Relaxed structures from a DFT study of these cases:
- tricarbonyl(trimethylenemethane)ruthenium adsorbed on a full inhibitor layer of acetylacetone (enol) (bound by Hacac → C5H7O2* + ½ H2; 3.4 per nm²) on bare TiN(100)
- the reaction Ru(tmm)(CO)3 → Ru(tmm)(CO)2* + CO* (Ru(tmm)(CO)3 = tricarbonyl(trimethylenemethane)ruthenium) at a full inhibitor layer of acetylacetone (enol) (bound by Hacac → C5H7O2* + ½ H2; 3.4 per nm²) on bare TiN(100)
- the reaction [C5H7O2]* + Ru(tmm)(CO)3 → [C5H7O2]Ru(tmm)(CO)2* + CO (Ru(tmm)(CO)3 = tricarbonyl(trimethylenemethane)ruthenium) at a full inhibitor layer of acetylacetone (enol) (bound by Hacac → C5H7O2* + ½ H2; 3.4 per nm²) on bare TiN(100)
- tricarbonyl(trimethylenemethane)ruthenium adsorbed on a full inhibitor layer of acetylacetone (enol) (bound by Hacac → C5H7O2* + ½ H2; 3.4 per nm²), less one molecule per cell, on bare TiN(100)
- the reaction [C5H7O2]* + Ru(tmm)(CO)3 → [C5H7O2]Ru(tmm)(CO)2* + CO (Ru(tmm)(CO)3 = tricarbonyl(trimethylenemethane)ruthenium) at a full inhibitor layer of acetylacetone (enol) (bound by Hacac → C5H7O2* + ½ H2; 3.4 per nm²), less one molecule per cell, on bare TiN(100)

They can include metastable forms and reference structures, such as a clean host or a free molecule. Learned potentials proposed many of the starting structures, and made any amorphous part.

A slab (C37H48N80O15RuTi80), relaxed in r2SCAN+rVV10 with the first 80 atoms held:
261
Lattice="13.3585 0 0 0 13.3585 0 0 0 30" pbc="T T F"
N 0 0 6
N 6.679 0 6
Ti 4.676 0.668 6
Ti 11.355 0.668 6
N 2.672 1.336 6
N 9.351 1.336 6
Ti 0.668 2.004 6
Ti 7.347 2.004 6
N 5.343 2.672 6
N 12.023 2.672 6
Ti 3.34 3.34 6
Ti 10.019 3.34 6
N 1.336 4.008 6
N 8.015 4.008 6
Ti 6.011 4.676 6
Ti 12.691 4.676 6
N 4.008 5.343 6
N 10.687 5.343 6
Ti 2.004 6.011 6
Ti 8.683 6.011 6
N 0 6.679 6
N 6.679 6.679 6
Ti 4.676 7.347 6
Ti 11.355 7.347 6
N 2.672 8.015 6
N 9.351 8.015 6
Ti 0.668 8.683 6
Ti 7.347 8.683 6
N 5.343 9.351 6
N 12.023 9.351 6
Ti 3.34 10.019 6
Ti 10.019 10.019 6
N 1.336 10.687 6
N 8.015 10.687 6
Ti 6.011 11.355 6
Ti 12.691 11.355 6
N 4.008 12.023 6
N 10.687 12.023 6
Ti 2.004 12.691 6
Ti 8.683 12.691 6
Ti 0 0 8.112
Ti 6.679 0 8.112
N 4.676 0.668 8.112
N 11.355 0.668 8.112
Ti 2.672 1.336 8.112
Ti 9.351 1.336 8.112
N 0.668 2.004 8.112
N 7.347 2.004 8.112
Ti 5.343 2.672 8.112
Ti 12.023 2.672 8.112
N 3.34 3.34 8.112
N 10.019 3.34 8.112
Ti 1.336 4.008 8.112
Ti 8.015 4.008 8.112
N 6.011 4.676 8.112
N 12.691 4.676 8.112
Ti 4.008 5.343 8.112
Ti 10.687 5.343 8.112
N 2.004 6.011 8.112
N 8.683 6.011 8.112
Ti 0 6.679 8.112
Ti 6.679 6.679 8.112
N 4.676 7.347 8.112
N 11.355 7.347 8.112
Ti 2.672 8.015 8.112
Ti 9.351 8.015 8.112
N 0.668 8.683 8.112
N 7.347 8.683 8.112
Ti 5.343 9.351 8.112
Ti 12.023 9.351 8.112
N 3.34 10.019 8.112
N 10.019 10.019 8.112
Ti 1.336 10.687 8.112
Ti 8.015 10.687 8.112
N 6.011 11.355 8.112
N 12.691 11.355 8.112
Ti 4.008 12.023 8.112
Ti 10.687 12.023 8.112
N 2.004 12.691 8.112
N 8.683 12.691 8.112
N -0.001 0.002 10.242
N 6.678 0.002 10.241
Ti 4.639 0.658 10.221
Ti 11.319 0.658 10.221
Ti 0.701 2.004 10.23
Ti 7.379 2.005 10.228
N 5.343 2.671 10.235
N 12.022 2.671 10.236
Ti 3.309 3.335 10.231
Ti 9.988 3.336 10.231
Ti 6.045 4.686 10.216
Ti 12.724 4.686 10.216
N 4.009 5.341 10.241
N 10.688 5.341 10.241
Ti 1.983 6.022 10.225
Ti 8.662 6.022 10.225
Ti 4.671 7.352 10.231
Ti 11.351 7.352 10.232
Ti 0.696 8.669 10.223
Ti 7.376 8.668 10.222
N 5.344 9.351 10.241
N 12.024 9.351 10.242
Ti 3.314 10.036 10.225
Ti 9.994 10.036 10.224
Ti 6.017 11.349 10.231
Ti 12.696 11.35 10.233
Ti 2.027 12.683 10.229
Ti 8.706 12.682 10.227
N 2.672 1.333 10.269
N 9.352 1.333 10.267
N 1.335 4.011 10.26
N 8.015 4.011 10.26
N 6.672 6.686 10.257
N 13.352 6.686 10.258
N 2.678 8.016 10.262
N 9.358 8.016 10.261
N 1.331 10.687 10.263
N 8.01 10.687 10.262
N 4.015 12.017 10.261
N 10.695 12.017 10.261
Ti 5.339 2.673 12.206
Ti 12.017 2.672 12.206
Ti 4.006 5.351 12.221
Ti 10.686 5.351 12.221
Ti 5.345 9.349 12.221
Ti 12.024 9.35 12.221
Ti 6.68 13.349 12.216
Ti 0.001 13.35 12.218
N 4.701 0.674 12.325
N 11.379 0.674 12.326
N 0.653 1.998 12.342
N 7.332 1.998 12.339
N 5.985 4.673 12.305
N 12.664 4.671 12.306
N 2.018 6.008 12.304
N 8.698 6.008 12.303
N 4.672 7.345 12.327
N 11.352 7.345 12.327
N 0.656 8.686 12.294
N 7.336 8.687 12.29
N 3.354 10.011 12.299
N 10.033 10.011 12.298
N 6.015 11.353 12.324
N 12.694 11.354 12.327
N 1.991 12.695 12.309
N 8.669 12.694 12.305
Ti 2.675 1.331 12.428
Ti 9.349 1.331 12.422
N 3.357 3.352 12.361
N 10.035 3.352 12.362
Ti 1.343 4.002 12.39
Ti 8.022 4.004 12.39
Ti 0.008 6.673 12.396
Ti 6.687 6.673 12.395
Ti 2.679 8.019 12.424
Ti 9.358 8.018 12.423
Ti 1.337 10.681 12.429
Ti 8.016 10.68 12.425
Ti 4.006 12.026 12.41
Ti 10.684 12.027 12.41
O 2.814 1.25 14.419
O 9.47 1.235 14.404
O 1.073 4.176 14.373
O 7.74 4.183 14.373
O 6.585 6.789 14.392
O 13.26 6.767 14.393
O 2.614 8.039 14.373
O 9.295 8.035 14.371
O 1.341 10.644 14.378
O 8.018 10.639 14.372
O 4.057 11.997 14.375
O 10.724 11.999 14.378
H 5.586 2.203 14.805
H 12.317 2.168 14.853
H 0.65 1.861 15.222
H 7.263 1.864 15.226
C 0.121 3.938 15.183
C 6.772 3.955 15.166
C 6.422 2.521 15.446
C 10.035 1.281 15.544
C 13.163 2.498 15.473
C 6.081 6.332 15.463
C 12.766 6.311 15.468
C 3.337 1.26 15.578
H 10.259 3.398 15.627
C 2.275 8.084 15.596
C 8.954 8.081 15.593
C 8.096 10.448 15.624
C 1.414 10.451 15.631
C 4.253 12.276 15.594
C 10.925 12.29 15.593
H 3.304 3.389 15.734
C 12.731 4.946 15.806
C 6.028 4.966 15.79
H 3.228 6.203 15.949
H 9.877 6.182 15.943
H 4.842 8.005 15.927
H 11.526 7.986 15.918
H 5.453 10.545 15.958
H 12.116 10.558 15.978
H 0.362 12.271 16.039
H 7.052 12.273 16.033
C 10.703 0.207 16.146
C 4.012 0.179 16.163
C 1.775 9.234 16.229
C 8.457 9.233 16.224
C 9.925 2.587 16.28
C 3.161 2.521 16.382
H 1.531 6.233 16.368
H 8.193 6.254 16.409
C 2.45 6.822 16.395
C 9.125 6.824 16.399
C 12.242 7.337 16.426
C 5.565 7.357 16.427
H 12.844 2.345 16.505
H 6.072 2.386 16.468
H 8.881 2.808 16.513
C 4.692 11.138 16.468
C 11.354 11.158 16.479
C 1.118 11.639 16.505
C 7.808 11.637 16.496
H 5.399 4.68 16.625
H 3.836 10.475 16.629
H 10.496 10.498 16.638
H 2.02 12.248 16.603
H 8.713 12.242 16.588
H 12.12 4.664 16.655
H 6.404 7.997 16.714
H 13.08 7.974 16.721
H 2.138 2.583 16.763
H 4.297 0.3 17.202
H 11.035 0.353 17.168
H 3.84 2.566 17.231
H 10.504 2.595 17.203
H 5.121 6.914 17.316
H 11.789 6.896 17.311
H 1.678 9.184 17.307
H 8.362 9.185 17.303
H 2.686 7.029 17.439
H 9.392 7.039 17.433
H 5.065 11.472 17.436
H 11.72 11.498 17.446
H 0.797 11.344 17.503
H 7.492 11.349 17.499
H 8.262 1.014 17.82
H 6.457 0.78 18.055
C 7.424 0.969 18.505
O 9.369 4.59 18.822
O 4.841 4.004 19.219
C 8.62 3.843 19.258
C 5.811 3.482 19.532
C 7.651 0.533 19.846
H 9.766 0.999 19.765
Ru 7.416 2.593 20.065
H 5.535 0.455 20.31
C 8.898 0.944 20.411
C 6.522 0.64 20.715
H 9.093 0.741 21.457
H 6.651 0.431 21.77
C 7.511 3.358 21.813
O 7.568 3.778 22.876

A slab (C37H48N80O15RuTi80), relaxed in r2SCAN+rVV10 with the first 80 atoms held:
261
Lattice="13.3585 0 0 0 13.3585 0 0 0 30" pbc="T T F"
N 0 0 6
N 6.679 0 6
Ti 4.676 0.668 6
Ti 11.355 0.668 6
N 2.672 1.336 6
N 9.351 1.336 6
Ti 0.668 2.004 6
Ti 7.347 2.004 6
N 5.343 2.672 6
N 12.023 2.672 6
Ti 3.34 3.34 6
Ti 10.019 3.34 6
N 1.336 4.008 6
N 8.015 4.008 6
Ti 6.011 4.676 6
Ti 12.691 4.676 6
N 4.008 5.343 6
N 10.687 5.343 6
Ti 2.004 6.011 6
Ti 8.683 6.011 6
N 0 6.679 6
N 6.679 6.679 6
Ti 4.676 7.347 6
Ti 11.355 7.347 6
N 2.672 8.015 6
N 9.351 8.015 6
Ti 0.668 8.683 6
Ti 7.347 8.683 6
N 5.343 9.351 6
N 12.023 9.351 6
Ti 3.34 10.019 6
Ti 10.019 10.019 6
N 1.336 10.687 6
N 8.015 10.687 6
Ti 6.011 11.355 6
Ti 12.691 11.355 6
N 4.008 12.023 6
N 10.687 12.023 6
Ti 2.004 12.691 6
Ti 8.683 12.691 6
Ti 0 0 8.112
Ti 6.679 0 8.112
N 4.676 0.668 8.112
N 11.355 0.668 8.112
Ti 2.672 1.336 8.112
Ti 9.351 1.336 8.112
N 0.668 2.004 8.112
N 7.347 2.004 8.112
Ti 5.343 2.672 8.112
Ti 12.023 2.672 8.112
N 3.34 3.34 8.112
N 10.019 3.34 8.112
Ti 1.336 4.008 8.112
Ti 8.015 4.008 8.112
N 6.011 4.676 8.112
N 12.691 4.676 8.112
Ti 4.008 5.343 8.112
Ti 10.687 5.343 8.112
N 2.004 6.011 8.112
N 8.683 6.011 8.112
Ti 0 6.679 8.112
Ti 6.679 6.679 8.112
N 4.676 7.347 8.112
N 11.355 7.347 8.112
Ti 2.672 8.015 8.112
Ti 9.351 8.015 8.112
N 0.668 8.683 8.112
N 7.347 8.683 8.112
Ti 5.343 9.351 8.112
Ti 12.023 9.351 8.112
N 3.34 10.019 8.112
N 10.019 10.019 8.112
Ti 1.336 10.687 8.112
Ti 8.015 10.687 8.112
N 6.011 11.355 8.112
N 12.691 11.355 8.112
Ti 4.008 12.023 8.112
Ti 10.687 12.023 8.112
N 2.004 12.691 8.112
N 8.683 12.691 8.112
N -0.001 0.003 10.241
N 6.678 0.003 10.24
Ti 4.641 0.658 10.216
Ti 11.321 0.658 10.216
Ti 0.698 2.008 10.232
Ti 7.378 2.007 10.231
N 5.343 2.672 10.237
N 12.023 2.672 10.236
Ti 3.307 3.34 10.23
Ti 9.987 3.339 10.228
Ti 6.046 4.685 10.22
Ti 12.726 4.685 10.221
N 4.008 5.341 10.242
N 10.688 5.341 10.241
Ti 1.982 6.019 10.229
Ti 8.661 6.019 10.226
Ti 4.67 7.353 10.232
Ti 11.35 7.353 10.231
Ti 0.694 8.666 10.224
Ti 7.372 8.666 10.223
N 5.343 9.351 10.241
N 12.022 9.351 10.241
Ti 3.313 10.034 10.224
Ti 9.992 10.034 10.222
Ti 6.014 11.35 10.232
Ti 12.695 11.35 10.232
Ti 2.025 12.681 10.226
Ti 8.704 12.68 10.225
N 2.671 1.333 10.26
N 9.351 1.332 10.26
N 1.335 4.01 10.27
N 8.014 4.011 10.267
N 6.672 6.685 10.259
N 13.352 6.685 10.26
N 2.677 8.015 10.263
N 9.356 8.015 10.261
N 1.329 10.687 10.262
N 8.008 10.686 10.261
N 4.015 12.017 10.259
N 10.694 12.016 10.257
Ti 5.348 2.67 12.207
Ti 12.026 2.67 12.207
Ti 4.007 5.351 12.218
Ti 10.687 5.352 12.216
Ti 5.342 9.353 12.221
Ti 12.021 9.353 12.221
Ti 6.681 13.349 12.219
Ti 0 13.35 12.221
N 4.702 0.672 12.309
N 11.38 0.671 12.307
N 3.355 3.346 12.345
N 10.034 3.346 12.343
N 5.986 4.67 12.326
N 12.665 4.669 12.326
N 2.017 6.007 12.308
N 8.697 6.009 12.303
N 4.672 7.348 12.326
N 11.352 7.348 12.324
N 0.655 8.691 12.298
N 7.334 8.691 12.296
N 3.352 10.016 12.295
N 10.03 10.015 12.292
N 6.015 11.357 12.327
N 12.694 11.357 12.328
N 1.989 12.694 12.304
N 8.667 12.694 12.303
Ti 2.664 1.341 12.393
Ti 9.343 1.341 12.39
N 0.65 1.992 12.362
N 7.33 1.993 12.363
Ti 1.332 4.012 12.43
Ti 8.015 4.015 12.421
Ti 0.004 6.678 12.407
Ti 6.683 6.679 12.406
Ti 2.672 8.021 12.427
Ti 9.351 8.02 12.425
Ti 1.33 10.683 12.425
Ti 8.009 10.681 12.422
Ti 4 12.03 12.398
Ti 10.678 12.029 12.393
O 2.925 1.165 14.376
O 9.612 1.157 14.376
O 1.194 4.094 14.421
O 7.885 4.129 14.405
O 6.638 6.724 14.373
O 13.317 6.711 14.37
O 9.344 8.046 14.373
O 2.664 8.055 14.377
O 1.391 10.662 14.375
O 8.071 10.655 14.371
O 4.102 11.937 14.394
O 10.781 11.919 14.391
H 5.028 3.172 14.929
H 11.725 3.176 14.86
C 3.86 1.4 15.205
C 10.571 1.395 15.176
H 3.324 3.475 15.241
H 10.033 3.47 15.24
C 4.162 2.838 15.517
C 10.883 2.833 15.478
C 7.297 4.079 15.533
C 4.585 12.387 15.478
C 11.278 12.376 15.464
H 7.33 1.945 15.605
C 0.631 4.075 15.563
C 6.397 6.419 15.577
C 13.079 6.416 15.577
C 2.565 8.233 15.63
C 9.244 8.222 15.626
C 1.715 10.604 15.601
C 8.399 10.594 15.596
H 0.631 1.943 15.706
C 4.604 0.389 15.831
C 11.327 0.386 15.79
H 11.867 8.139 15.934
H 5.829 10.712 15.925
H 12.508 10.698 15.945
H 3.591 6.397 16.034
H 10.268 6.384 16.035
H 5.191 8.142 15.955
H 0.775 12.491 15.959
H 7.467 12.487 15.964
C 6.597 5.139 16.122
C 13.292 5.145 16.137
C 2.198 9.447 16.232
C 8.88 9.437 16.227
C 7.439 2.788 16.291
C 0.785 2.805 16.359
C 11.78 11.35 16.434
C 5.104 11.353 16.431
C 1.543 11.862 16.407
C 8.238 11.853 16.403
H 2.468 12.444 16.395
H 9.165 12.43 16.381
H 11.205 2.978 16.509
C 2.838 7.036 16.498
C 9.515 7.026 16.494
C 5.951 7.545 16.463
C 12.622 7.545 16.453
H 11.955 0.673 16.626
H 4.442 2.986 16.561
H 1.928 6.438 16.587
H 8.605 6.427 16.584
H 0.115 8.209 16.63
H 6.806 8.207 16.63
H 5.204 0.67 16.688
H 1.806 2.728 16.741
H 8.445 2.722 16.713
H 4.267 10.708 16.712
H 10.936 10.712 16.71
H 6.724 2.711 17.108
H 6.246 4.982 17.134
H 0.1 2.768 17.206
H 12.95 5.007 17.154
H 2.279 9.488 17.313
H 8.963 9.48 17.308
H 5.545 11.786 17.326
H 12.213 11.79 17.33
H 5.577 7.198 17.424
H 12.236 7.199 17.411
H 1.296 11.647 17.448
H 8.003 11.638 17.446
H 3.154 7.32 17.501
H 9.831 7.309 17.497
H 9.725 1.014 17.988
H 7.982 0.712 18.474
O 10.662 4.648 18.557
C 8.99 0.962 18.783
C 10.053 3.909 19.185
H 11.471 1.194 19.722
O 6.285 3.755 19.654
C 7.338 3.37 19.885
C 9.416 0.611 20.1
Ru 9.074 2.66 20.249
C 10.696 1.126 20.477
H 7.388 0.435 20.85
C 8.406 0.699 21.108
H 11.034 0.993 21.497
C 9.342 3.556 21.918
H 8.686 0.558 22.145
O 9.512 4.054 22.934

A slab (C32H41N80O13RuTi80), relaxed in r2SCAN+rVV10 with the first 80 atoms held:
247
Lattice="13.3585 0 0 0 13.3585 0 0 0 27.5" pbc="T T F"
N 0 0 6
N 6.679 0 6
Ti 4.676 0.668 6
Ti 11.355 0.668 6
N 2.672 1.336 6
N 9.351 1.336 6
Ti 0.668 2.004 6
Ti 7.347 2.004 6
N 5.343 2.672 6
N 12.023 2.672 6
Ti 3.34 3.34 6
Ti 10.019 3.34 6
N 1.336 4.008 6
N 8.015 4.008 6
Ti 6.011 4.676 6
Ti 12.691 4.676 6
N 4.008 5.343 6
N 10.687 5.343 6
Ti 2.004 6.011 6
Ti 8.683 6.011 6
N 0 6.679 6
N 6.679 6.679 6
Ti 4.676 7.347 6
Ti 11.355 7.347 6
N 2.672 8.015 6
N 9.351 8.015 6
Ti 0.668 8.683 6
Ti 7.347 8.683 6
N 5.343 9.351 6
N 12.023 9.351 6
Ti 3.34 10.019 6
Ti 10.019 10.019 6
N 1.336 10.687 6
N 8.015 10.687 6
Ti 6.011 11.355 6
Ti 12.691 11.355 6
N 4.008 12.023 6
N 10.687 12.023 6
Ti 2.004 12.691 6
Ti 8.683 12.691 6
Ti 0 0 8.112
Ti 6.679 0 8.112
N 4.676 0.668 8.112
N 11.355 0.668 8.112
Ti 2.672 1.336 8.112
Ti 9.351 1.336 8.112
N 0.668 2.004 8.112
N 7.347 2.004 8.112
Ti 5.343 2.672 8.112
Ti 12.023 2.672 8.112
N 3.34 3.34 8.112
N 10.019 3.34 8.112
Ti 1.336 4.008 8.112
Ti 8.015 4.008 8.112
N 6.011 4.676 8.112
N 12.691 4.676 8.112
Ti 4.008 5.343 8.112
Ti 10.687 5.343 8.112
N 2.004 6.011 8.112
N 8.683 6.011 8.112
Ti 0 6.679 8.112
Ti 6.679 6.679 8.112
N 4.676 7.347 8.112
N 11.355 7.347 8.112
Ti 2.672 8.015 8.112
Ti 9.351 8.015 8.112
N 0.668 8.683 8.112
N 7.347 8.683 8.112
Ti 5.343 9.351 8.112
Ti 12.023 9.351 8.112
N 3.34 10.019 8.112
N 10.019 10.019 8.112
Ti 1.336 10.687 8.112
Ti 8.015 10.687 8.112
N 6.011 11.355 8.112
N 12.691 11.355 8.112
Ti 4.008 12.023 8.112
Ti 10.687 12.023 8.112
N 2.004 12.691 8.112
N 8.683 12.691 8.112
N 0.002 0.002 10.237
Ti 4.646 0.661 10.22
Ti 11.32 0.65 10.217
Ti 0.701 2.007 10.223
Ti 7.381 2.004 10.225
N 5.346 2.675 10.238
N 12.025 2.668 10.233
Ti 3.309 3.339 10.221
Ti 9.99 3.325 10.224
Ti 6.046 4.696 10.228
Ti 12.725 4.686 10.212
N 4.008 5.347 10.245
N 10.689 5.337 10.235
Ti 1.982 6.027 10.235
Ti 8.663 6.008 10.216
Ti 11.37 7.346 10.222
N 9.354 8.014 10.231
Ti 7.336 8.649 10.237
Ti 0.696 8.672 10.231
N 5.338 9.351 10.244
N 12.03 9.35 10.232
Ti 3.329 10.026 10.246
Ti 10.018 10.034 10.208
N 8.005 10.685 10.236
Ti 5.979 11.346 10.243
Ti 12.693 11.352 10.224
Ti 2.039 12.683 10.227
Ti 8.711 12.705 10.218
N 6.678 13.357 10.247
N 2.676 1.337 10.26
N 9.354 1.334 10.269
N 1.337 4.014 10.259
N 8.015 4.005 10.253
N 6.669 6.679 10.271
N 13.356 6.686 10.26
Ti 4.664 7.369 10.253
N 2.674 8.019 10.283
N 1.335 10.69 10.26
N 4.011 12.019 10.272
N 10.693 12.018 10.254
Ti 5.346 2.678 12.204
Ti 12.02 2.673 12.2
Ti 10.689 5.343 12.208
Ti 4.003 5.356 12.22
Ti 9.363 8.007 12.248
Ti 12.025 9.354 12.212
Ti 8.015 10.683 12.207
Ti 6.684 13.356 12.224
Ti 13.355 13.353 12.21
N 4.703 0.681 12.327
N 11.386 0.665 12.321
N 0.651 2 12.334
N 7.337 1.988 12.339
N 10.046 3.346 12.34
N 3.358 3.362 12.337
N 5.992 4.66 12.339
N 12.664 4.668 12.304
N 2.012 6.014 12.33
N 8.704 6.01 12.313
N 11.338 7.348 12.326
N 0.642 8.693 12.314
Ti 5.333 9.343 12.283
N 3.343 10.02 12.32
N 10.013 10.002 12.314
N 12.685 11.357 12.317
N 1.994 12.712 12.299
N 8.668 12.677 12.326
Ti 2.667 1.342 12.402
Ti 9.371 1.311 12.433
Ti 1.337 4.012 12.383
Ti 8.044 3.992 12.371
Ti 6.696 6.664 12.411
Ti 13.349 6.671 12.394
N 4.665 7.338 12.364
N 7.357 8.69 12.357
Ti 1.339 10.703 12.403
N 6.036 11.356 12.369
Ti 4.015 12.042 12.435
Ti 10.679 12.005 12.405
Ti 2.636 8.03 12.464
O 1.315 10.821 14.335
O 9.604 1.224 14.421
O 2.799 1.363 14.364
O 7.987 4.004 14.378
O 1.076 4.127 14.378
O 13.142 6.699 14.421
O 10.654 11.908 14.37
O 4.016 12.064 14.45
O 6.685 6.546 14.459
O 2.427 8.127 14.463
O 9.416 8.097 14.554
O 5.46 9.313 14.577
H 5.913 1.998 15.019
H 12.403 1.995 14.994
H 7.617 1.625 15.224
H 0.779 1.796 15.229
C 0.13 3.839 15.178
H 4.19 6.887 15.174
C 7.137 3.721 15.267
H 3.666 3.574 15.437
C 6.083 5.961 15.415
C 12.567 6.154 15.407
C 8.822 8.658 15.365
C 6.244 9.284 15.418
C 3.387 1.461 15.489
C 13.278 2.389 15.527
C 10.094 1.182 15.594
C 6.824 2.281 15.561
C 1.912 8.234 15.622
C 1.24 10.656 15.588
C 10.872 12.159 15.596
C 12.637 4.793 15.742
C 4.077 12.421 15.66
H 10.059 3.311 15.774
O 7.682 12.401 15.792
C 6.37 4.69 15.921
H 2.025 6.106 15.926
H 11.746 8.064 15.931
H 12.136 10.466 15.909
C 4.868 6.618 15.988
H 0.082 12.416 15.963
C 3.968 0.382 16.142
C 7.776 11.312 16.124
C 10.68 0.053 16.186
C 3.363 2.808 16.156
C 1.419 9.415 16.203
H 10.711 6.673 16.347
C 11.738 7.043 16.306
H 3.949 10.39 16.33
H 1.781 12.579 16.327
C 9.99 2.437 16.422
C 11.322 10.988 16.417
C 0.938 11.889 16.392
H 2.346 3.062 16.462
H 11.984 4.46 16.54
C 1.895 7.015 16.512
H 5.106 7.551 16.502
H 10.492 10.286 16.496
H 6.597 2.123 16.617
H 13.061 2.256 16.589
Ru 7.687 9.457 16.645
H 5.733 4.34 16.72
H 4.363 5.956 16.684
C 4.275 11.357 16.706
H 9.018 2.478 16.921
H 4.014 2.836 17.028
H 5.328 11.29 16.979
H 0.957 6.96 17.062
H 10.98 0.154 17.222
H 4.262 0.537 17.174
H 10.758 2.472 17.194
H 12.126 7.031 17.328
H 2.688 7.087 17.259
H 1.179 9.356 17.259
H 11.636 11.268 17.422
H 0.743 11.666 17.441
H 3.719 11.596 17.613
H 8.432 6.968 17.831
H 6.614 7.158 17.973
C 7.585 7.632 17.955
H 9.914 8.86 18.351
C 9.037 9.487 18.458
H 5.647 9.325 18.635
C 6.645 9.748 18.622
C 7.768 8.866 18.652
H 9.203 10.485 18.843
H 6.749 10.744 19.035
